Relaxed structures: Pn-3m Cu2O(110) on F-43m CdSe(110)

1 cell of Cu2O(110) on 1 of CdSe(110), with [001] along [1-10]; the film is strained by +1.9% and +1.9% in the plane and −3.3% along its normal. The learned potential PET-MAD placed the film on the substrate, for up to three pairs of terminations. DFT then relaxed up to 6 Å on each side of the interface, with the rest of the substrate held and the rest of the film rigid, and the same atoms of each slab alone.

The interface (11 Cd, 32 Cu, 16 O and 11 Se atoms), relaxed in r2SCAN+rVV10:
70
Lattice="4.3211 0 0 0 6.1109 0 0 0 60.48" pbc="T T F"
Se 2.166 1.693 7.772
Cd 0.005 0.479 8.504
Cd 2.165 3.071 9.996
Se 0.004 4.598 10.166
Se 2.165 1.574 12.233
Cd 0.005 0.041 12.322
Cd 2.161 3.055 14.428
Se 0 4.583 14.428
Cd 0 0 16.589
Se 2.161 1.528 16.589
Cd 2.161 3.055 18.749
Se 0 4.583 18.749
Cd 0 0 20.91
Se 2.161 1.528 20.91
Cd 2.161 3.055 23.07
Se 0 4.583 23.07
Se 2.166 1.47 25.158
Cd 0.009 6.068 25.284
Cd 2.097 3.05 27.252
Se 4.272 4.543 27.469
Se 2.281 1.36 29.24
Cd 0.209 5.8 29.804
Cu 0.865 2.181 30.815
O 1.655 5.326 31.587
Cu 2.706 3.845 31.861
Cu 2.769 0.72 31.959
O 3.781 2.348 32.054
Cu 0.659 5.339 33.121
Cu 0.685 2.344 33.417
Cu 2.954 0.759 34.712
Cu 2.962 3.825 34.748
O 3.991 5.35 34.678
O 1.938 2.294 34.758
Cu 0.759 2.292 36.155
Cu 0.759 5.347 36.154
Cu 2.922 0.761 37.605
O 3.951 2.291 37.604
Cu 2.921 3.821 37.604
O 1.887 5.347 37.604
Cu 0.759 2.292 39.052
Cu 0.759 5.347 39.053
Cu 2.921 0.766 40.502
O 1.887 2.292 40.502
Cu 2.922 3.816 40.503
O 3.951 5.347 40.502
Cu 0.759 2.292 41.952
Cu 0.759 5.347 41.951
Cu 2.922 0.761 43.401
O 3.951 2.291 43.4
Cu 2.921 3.821 43.4
O 1.887 5.347 43.401
Cu 0.759 2.292 44.849
Cu 0.759 5.347 44.85
Cu 2.921 0.766 46.298
O 1.887 2.292 46.299
Cu 2.922 3.816 46.299
O 3.951 5.347 46.299
Cu 0.759 2.292 47.748
Cu 0.759 5.347 47.747
O 1.93 5.351 49.142
Cu 2.998 0.75 49.179
O 4.016 2.295 49.234
Cu 2.994 3.838 49.176
Cu 0.613 5.345 50.45
Cu 0.858 2.295 50.685
Cu 3.096 0.839 51.972
Cu 3.095 3.751 51.976
O 2.033 2.294 52.075
O 4.021 5.349 52.101
Cu 1.494 5.351 52.717

The strained slab of Pn-3m Cu2O(110) alone (32 Cu and 16 O atoms), relaxed in r2SCAN+rVV10:
48
Lattice="4.3211 0 0 0 6.1109 0 0 0 34.56" pbc="T T F"
Cu 1.474 2.255 6.528
O 3.999 2.258 7.09
O 2.034 5.313 7.161
Cu 3.086 0.664 7.251
Cu 3.084 3.85 7.251
Cu 0.891 5.317 8.582
Cu 0.564 2.264 8.777
O 4.004 5.321 9.994
Cu 2.967 0.747 10.053
O 1.903 2.266 10.072
Cu 2.969 3.783 10.053
Cu 0.748 2.267 11.485
Cu 0.749 5.322 11.483
Cu 2.912 0.736 12.934
O 3.94 2.266 12.933
Cu 2.91 3.796 12.933
O 1.877 5.322 12.933
Cu 0.749 2.267 14.382
Cu 0.748 5.322 14.383
Cu 2.91 0.741 15.831
O 1.877 2.267 15.832
Cu 2.912 3.791 15.832
O 3.94 5.322 15.831
Cu 0.748 2.267 17.281
Cu 0.749 5.322 17.28
Cu 2.912 0.736 18.73
O 3.94 2.266 18.73
Cu 2.91 3.796 18.729
O 1.877 5.322 18.73
Cu 0.749 2.267 20.178
Cu 0.748 5.322 20.179
Cu 2.91 0.741 21.627
O 1.877 2.267 21.628
Cu 2.912 3.791 21.628
O 3.94 5.322 21.628
Cu 0.748 2.267 23.077
Cu 0.749 5.322 23.076
Cu 2.987 0.725 24.508
Cu 2.983 3.813 24.505
O 1.919 5.326 24.471
O 4.005 2.27 24.564
Cu 0.602 5.32 25.779
Cu 0.848 2.27 26.014
Cu 3.086 0.814 27.302
Cu 3.084 3.726 27.305
O 2.022 2.269 27.404
O 4.01 5.324 27.43
Cu 1.484 5.326 28.047
